Relaxed surfaces of Cd2ZnO3 (Cmc21)

Miller indices refer to the conventional cell with roughly a = 10.5 Å, b = 6.1 Å, c = 5.6 Å. A slab's termination, or an adsorbate's site, needn't be the most stable one. Unless it was free, the lattice is the bulk crystal's, which may come from another functional.

A (310) slab (16 Cd, 24 O and 8 Zn atoms), relaxed in r2SCAN:
48
Lattice="5.4561 0 0 0 10.5324 0 0 0 24.8308" pbc="T T F"
O 0.508 0.874 7.171
Cd 2.585 0.902 7.499
O 0.771 4.553 7.468
O 0.522 7.773 7.467
Cd 2.608 7.801 7.655
Zn 2.576 4.449 7.815
Cd 0.042 2.693 8.206
O 3.295 2.762 8.303
Zn 0.039 6.114 8.291
Cd 0.03 9.667 8.332
O 3.525 5.997 8.356
O 3.273 9.664 8.506
O 0.58 6.144 10.241
O 0.56 2.51 10.408
Zn 2.747 9.705 10.437
O 0.788 9.815 10.445
Cd 2.771 2.571 10.468
Cd 2.788 6.141 10.47
O 3.527 0.725 11.325
Zn 0.043 0.86 11.324
Cd 0.075 7.961 11.339
O 3.304 8.061 11.345
Cd 0.078 4.381 11.426
O 3.309 4.359 11.601
O 0.581 0.922 13.23
Cd 2.807 0.9 13.404
Zn 2.771 4.421 13.507
O 0.799 4.556 13.505
O 0.576 7.752 13.486
Cd 2.803 7.852 13.492
Cd 0.043 2.71 14.362
O 3.288 2.771 14.423
O 3.516 5.998 14.386
Zn 0.019 6.108 14.394
Cd 0.06 9.672 14.36
O 3.308 9.669 14.589
O 0.545 6.149 16.325
O 0.567 2.519 16.528
Cd 2.758 6.147 16.499
Zn 2.767 9.699 16.54
O 0.797 9.816 16.475
Cd 2.77 2.588 16.624
Zn 5.304 0.832 17.016
Cd 5.336 8.012 17.176
Cd 5.313 4.379 17.332
O 3.499 0.728 17.362
O 3.25 8.04 17.364
O 3.237 4.407 17.66

A (010) slab (16 Cd, 24 O and 8 Zn atoms), relaxed in r2SCAN:
48
Lattice="5.4561 0 0 0 10.547 0 0 0 24.8646" pbc="T T F"
O 3.489 0 7.209
O 3.253 3.652 7.457
O 3.253 6.895 7.457
Zn 5.255 0 7.74
Cd 5.33 3.549 7.695
Cd 5.33 6.998 7.695
Cd 2.762 1.722 8.237
Cd 2.762 8.825 8.237
Zn 2.757 5.273 8.345
O 0.564 1.624 8.361
O 0.564 8.923 8.361
O 0.791 5.273 8.58
O 3.534 5.273 10.212
O 3.292 1.624 10.442
Zn 0.032 5.273 10.434
O 3.292 8.923 10.442
Cd 0.046 1.711 10.536
Cd 0.046 8.836 10.536
Cd 2.802 3.558 11.335
Cd 2.802 6.989 11.335
Zn 2.781 0 11.404
O 0.576 3.653 11.376
O 0.576 6.894 11.376
O 0.816 0 11.635
O 3.544 0 13.23
Zn 0.053 0 13.461
Cd 0.074 3.558 13.53
O 3.304 3.653 13.489
O 3.304 6.894 13.489
Cd 0.074 6.989 13.53
Cd 2.774 1.711 14.328
Cd 2.774 8.836 14.328
O 0.564 1.624 14.422
Zn 2.76 5.273 14.43
O 0.564 8.923 14.422
O 0.806 5.273 14.653
O 3.519 5.273 16.285
O 3.292 1.624 16.504
Zn 0.029 5.273 16.519
O 3.292 8.923 16.504
Cd 0.034 1.722 16.627
Cd 0.034 8.825 16.627
Zn 2.527 0 17.125
Cd 2.602 3.549 17.17
Cd 2.602 6.998 17.17
O 0.525 3.652 17.408
O 0.525 6.895 17.408
O 0.761 0 17.655

A (100) slab (8 Cd, 12 O and 4 Zn atoms), relaxed in r2SCAN:
24
Lattice="5.4561 0 0 0 6.0781 0 0 0 23.0788" pbc="T T F"
O 0.544 1.942 7.244
O 3.272 4.137 7.244
Cd 2.654 2.113 7.39
Cd 5.382 3.965 7.39
Zn 0.026 0.979 8.846
Zn 2.754 5.099 8.846
O 3.511 0.833 8.908
O 0.783 5.245 8.908
O 0.559 1.958 10.499
O 3.287 4.12 10.499
Cd 2.788 1.98 10.649
Cd 0.06 4.098 10.649
Cd 0.06 1.059 12.429
Cd 2.788 5.019 12.429
O 3.287 1.081 12.579
O 0.559 4.997 12.579
Zn 2.754 2.06 14.233
O 0.783 2.206 14.171
O 3.511 3.872 14.171
Zn 0.026 4.018 14.233
Cd 5.382 0.926 15.689
Cd 2.654 5.152 15.689
O 3.272 1.098 15.835
O 0.544 4.981 15.835

A (110) slab (8 Cd, 12 O and 4 Zn atoms), relaxed in r2SCAN with the first 8 atoms held:
24
Lattice="5.4561 0 0 0 6.0865 0 0 0 23.2921" pbc="T T F"
O 0.533 2.621 10.575
Cd 2.76 2.56 10.65
O 3.261 0.43 10.836
Cd 0.032 0.491 10.761
Cd 0.032 3.61 12.472
O 3.261 3.705 12.456
Zn 2.734 5.6 12.494
O 0.763 5.669 12.615
O 3.284 0.614 7.178
O 0.795 2.648 7.342
Cd 5.385 0.727 7.357
Zn 2.617 2.323 7.541
O 3.524 3.459 8.792
Zn 0.038 3.552 8.875
O 0.542 5.444 8.942
Cd 2.762 5.502 8.909
O 3.502 0.416 14.07
Zn 0.016 0.475 14.226
O 0.541 2.369 14.221
Cd 2.76 2.464 14.231
Cd 2.64 5.434 15.744
Cd 5.361 3.642 15.859
O 0.538 5.667 15.868
O 3.258 3.441 16.106
